Relaxed point defects in Sb4Se3S3 (Pmc21)

Each is one defect in a periodic cell, named by the atoms that it adds and removes. Nearby atoms may have rearranged, and its site needn't be the most stable one. Unless it was free, the lattice is the bulk crystal's, which may come from another functional.

V in place of one Sb atom (S18Sb23Se18V, charge +2), relaxed in HSE06:
60
Lattice="0 11.4071 0 0 0 11.6107 11.7391 0 0" pbc="T T T"
Se 0.003 7.045 0.268
Se 3.935 7.043 0.251
Se 7.818 7.044 0.255
S 2.017 2.236 1.014
S 5.912 2.244 1.008
S 9.806 2.228 1.024
Sb 1.979 9.024 1.302
Sb 5.887 8.996 1.304
Sb 9.799 9.017 1.303
Se 0.014 10.811 2.078
Se 3.929 10.819 2.066
Se 7.833 10.812 2.078
S 5.848 5.019 3.061
S 1.637 4.821 3.317
S 10.119 4.845 3.316
Sb 3.837 3.309 3.726
Sb 7.829 3.313 3.733
S 3.868 7.804 3.989
S 7.869 7.775 3.997
S 0.006 7.893 3.956
V 11.717 3.636 4.326
Se 10.028 1.729 4.645
Se 5.885 1.492 4.688
Se 1.676 1.703 4.652
Sb 5.869 6.437 5.058
Sb 1.925 6.713 5.084
Sb 9.818 6.713 5.091
Sb 3.908 10.318 5.583
Sb 7.804 10.335 5.615
Sb 11.715 10.369 5.652
Se 3.911 4.33 6.094
Se 7.808 4.348 6.097
Se 11.727 4.584 6.305
S 1.928 9.137 6.7
S 9.758 9.134 6.729
S 5.85 9.256 6.745
Sb 5.859 2.496 7.091
Sb 1.977 2.303 7.174
Sb 9.75 2.303 7.184
Se 3.88 0.551 7.715
Se 7.857 0.564 7.747
Se 11.733 0.516 7.828
S 1.949 6.346 8.846
S 5.872 6.352 8.785
S 9.778 6.342 8.857
Sb 7.82 8.049 9.515
Sb 11.725 8.031 9.522
Sb 3.894 8.057 9.516
S 3.872 3.516 9.722
S 7.832 3.507 9.729
S 11.719 3.509 9.807
Se 1.972 9.988 10.538
Se 9.783 9.988 10.544
Se 5.873 9.973 10.55
Sb 5.859 4.799 10.728
Sb 1.949 4.784 10.803
Sb 9.764 4.778 10.811
Sb 0.028 1.027 11.595
Sb 3.946 1.013 11.571
Sb 7.859 1.003 11.582

V in place of one Sb atom (S18Sb23Se18V, charge +1, atomic moments summing to 1 μB), relaxed in HSE06:
60
Lattice="0 11.4071 0 0 0 11.6107 11.7391 0 0" pbc="T T T"
Se 0.002 7.053 0.27
Se 3.937 7.063 0.26
Se 7.818 7.059 0.26
S 2.016 2.226 1.011
S 5.908 2.23 0.99
S 9.806 2.22 1.023
Sb 1.982 9.021 1.315
Sb 5.888 9.002 1.316
Sb 9.8 9.017 1.317
Se 0.015 10.817 2.082
Se 3.927 10.824 2.06
Se 7.835 10.819 2.075
S 5.854 5.045 3.018
S 1.689 4.855 3.248
S 10.046 4.867 3.248
Sb 3.797 3.338 3.682
Sb 7.909 3.333 3.688
S 3.866 7.822 3.967
S 7.873 7.804 3.982
S 0.008 7.879 3.967
V 11.73 3.566 4.322
Se 5.878 1.41 4.706
Se 1.727 1.66 4.662
Se 9.983 1.673 4.661
Sb 5.868 6.464 4.992
Sb 9.807 6.644 5.04
Sb 1.936 6.659 5.041
Sb 3.903 10.363 5.622
Sb 7.803 10.377 5.648
Sb 11.71 10.343 5.698
Se 3.917 4.323 6.065
Se 7.801 4.332 6.065
Se 11.73 4.566 6.317
S 1.925 9.145 6.739
S 5.845 9.263 6.746
S 9.753 9.151 6.767
Sb 5.855 2.455 7.051
Sb 1.978 2.319 7.163
Sb 9.745 2.316 7.174
Se 11.729 0.539 7.845
Se 3.866 0.552 7.766
Se 7.859 0.568 7.79
S 5.871 6.354 8.807
S 1.953 6.348 8.864
S 9.776 6.344 8.871
Sb 7.824 8.049 9.512
Sb 11.727 8.042 9.522
Sb 3.892 8.059 9.514
S 3.871 3.532 9.743
S 7.831 3.527 9.751
S 11.72 3.529 9.834
Se 1.967 9.985 10.546
Se 5.874 9.98 10.558
Se 9.787 9.986 10.552
Sb 1.948 4.797 10.831
Sb 5.858 4.799 10.753
Sb 9.763 4.796 10.838
Sb 0.029 1.017 11.588
Sb 3.947 1.009 11.556
Sb 7.856 0.998 11.57

V in place of one Sb atom (S18Sb23Se18V, atomic moments summing to 1.8 μB), relaxed in HSE06:
60
Lattice="0 11.4071 0 0 0 11.6107 11.7391 0 0" pbc="T T T"
Se 3.932 7.079 0.275
Se 7.819 7.068 0.269
Se 11.736 7.055 0.276
S 2 2.217 1.003
S 5.9 2.208 0.98
S 9.814 2.204 1.016
Sb 1.98 9.005 1.34
Sb 5.886 9.001 1.335
Sb 9.8 9.01 1.337
Se 0.012 10.815 2.088
Se 3.918 10.821 2.066
Se 7.839 10.82 2.088
S 5.834 5.043 2.991
S 10.009 4.865 3.145
S 1.79 4.935 3.17
Sb 7.938 3.284 3.701
Sb 3.829 3.38 3.654
S 7.886 7.783 3.947
S 0.02 7.848 3.998
S 3.868 7.839 3.969
V 0.024 3.477 4.099
Se 1.763 1.607 4.632
Se 5.892 1.386 4.71
Se 9.927 1.642 4.721
Sb 5.885 6.516 4.936
Sb 9.825 6.547 5.008
Sb 1.951 6.579 5.056
Sb 3.879 10.359 5.661
Sb 7.804 10.437 5.731
Sb 11.697 10.351 5.747
Se 3.923 4.328 6.041
Se 7.795 4.344 6.038
Se 11.721 4.467 6.278
S 5.826 9.233 6.745
S 1.905 9.192 6.817
S 9.752 9.166 6.816
Sb 1.927 2.408 7.088
Sb 5.847 2.372 7.076
Sb 9.799 2.499 7.172
Se 3.859 0.58 7.765
Se 7.857 0.607 7.823
Se 11.713 0.615 7.834
S 5.866 6.356 8.834
S 9.769 6.345 8.885
S 1.959 6.353 8.876
Sb 7.827 8.044 9.512
Sb 11.735 8.047 9.524
Sb 3.894 8.061 9.519
S 3.875 3.545 9.76
S 7.813 3.546 9.773
S 11.715 3.541 9.851
Se 1.959 9.975 10.566
Se 5.874 9.993 10.577
Se 9.786 9.981 10.566
Sb 1.946 4.799 10.844
Sb 5.85 4.799 10.787
Sb 9.755 4.802 10.858
Sb 0.026 0.991 11.576
Sb 3.941 0.989 11.554
Sb 7.854 0.969 11.569

V in place of one Sb atom (S18Sb23Se18V, charge -1, atomic moments summing to 2.6 μB), relaxed in HSE06:
60
Lattice="0 11.4071 0 0 0 11.6107 11.7391 0 0" pbc="T T T"
Se 0.005 7.057 0.274
Se 3.932 7.083 0.279
Se 7.824 7.079 0.278
S 2.001 2.202 0.997
S 5.907 2.187 0.979
S 9.83 2.2 1.012
Sb 5.89 8.998 1.346
Sb 1.983 8.998 1.352
Sb 9.804 8.995 1.351
Se 0.015 10.814 2.082
Se 3.92 10.821 2.078
Se 7.848 10.816 2.095
S 5.858 5.032 2.978
S 1.836 4.909 3.074
S 9.899 4.917 3.073
Sb 3.796 3.327 3.669
Sb 7.938 3.325 3.672
V 11.732 3.376 3.904
S 0.007 7.824 3.94
S 3.863 7.816 3.911
S 7.876 7.812 3.936
Se 1.827 1.576 4.713
Se 9.882 1.587 4.718
Se 5.868 1.338 4.757
Sb 1.948 6.538 4.95
Sb 5.873 6.537 4.9
Sb 9.801 6.526 4.962
Sb 3.893 10.442 5.756
Sb 11.712 10.41 5.812
Sb 7.799 10.451 5.786
Se 3.92 4.339 6.024
Se 7.793 4.353 6.019
Se 11.724 4.405 6.248
S 5.828 9.186 6.75
S 1.904 9.195 6.838
S 9.769 9.187 6.846
Sb 5.849 2.295 7.125
Sb 1.875 2.575 7.097
Sb 9.838 2.59 7.104
Se 3.866 0.586 7.848
Se 11.717 0.684 7.847
Se 7.843 0.596 7.871
S 9.765 6.346 8.888
S 1.968 6.352 8.892
S 5.872 6.354 8.866
Sb 7.829 8.049 9.512
Sb 3.895 8.058 9.515
Sb 11.729 8.054 9.515
S 3.894 3.559 9.789
S 7.812 3.555 9.792
S 11.722 3.555 9.86
Se 1.956 9.973 10.572
Se 5.884 10.004 10.589
Se 9.797 9.979 10.577
Sb 5.858 4.796 10.827
Sb 1.953 4.804 10.866
Sb 9.754 4.807 10.868
Sb 0.034 0.979 11.569
Sb 3.949 0.965 11.552
Sb 7.862 0.955 11.572

V in place of one Sb atom (S18Sb23Se18V, charge -2, atomic moments summing to 3.1 μB), relaxed in HSE06:
60
Lattice="0 11.4071 0 0 0 11.6107 11.7391 0 0" pbc="T T T"
Sb 11.57 1.159 0.159
Se 7.704 7.003 0.226
Se 11.626 6.975 0.235
Se 3.788 7.007 0.254
S 5.867 2.14 1.003
S 9.501 2.187 1.023
Sb 5.739 8.925 1.305
Sb 9.658 8.938 1.314
Sb 1.851 9.001 1.325
S 1.155 2.618 1.489
Se 7.728 10.736 2.005
Se 3.825 10.772 2.043
Se 11.599 10.732 2.112
S 10.081 4.909 3.043
S 5.938 5.07 2.973
S 2.073 5.035 3.116
Sb 8.163 3.301 3.673
Sb 3.981 3.419 3.659
V 0.263 3.37 3.764
S 8.015 7.777 3.932
S 0.168 7.805 3.984
S 4.012 7.875 3.977
Se 10.073 1.609 4.64
Se 6.018 1.316 4.743
Se 2.015 1.535 4.731
Sb 6.025 6.55 4.916
Sb 9.972 6.473 4.968
Sb 2.132 6.594 5.039
Sb 4.032 10.485 5.724
Sb 0.096 10.416 5.79
Sb 7.934 10.445 5.753
Se 7.939 4.36 6.003
Se 4.077 4.334 6.052
Se 0.148 4.381 6.167
S 5.968 9.206 6.732
S 2.027 9.238 6.834
S 9.895 9.18 6.831
Sb 10.052 2.623 7.045
Sb 6.048 2.279 7.111
Sb 2.078 2.521 7.094
Se 8.011 0.584 7.835
Se 0.103 0.682 7.827
Se 4.028 0.587 7.86
S 5.736 6.288 8.822
S 9.643 6.295 8.831
S 1.844 6.272 8.875
Sb 3.675 8.006 9.5
Sb 7.627 8.038 9.484
Sb 11.566 8.012 9.49
S 7.69 3.495 9.756
S 11.602 3.524 9.808
S 3.778 3.481 9.878
Se 1.822 9.905 10.526
Se 5.74 9.9 10.536
Se 9.675 9.886 10.527
Sb 5.744 4.782 10.791
Sb 9.625 4.798 10.802
Sb 1.76 4.79 10.907
Sb 7.71 0.929 11.479
Sb 3.924 1.064 11.585
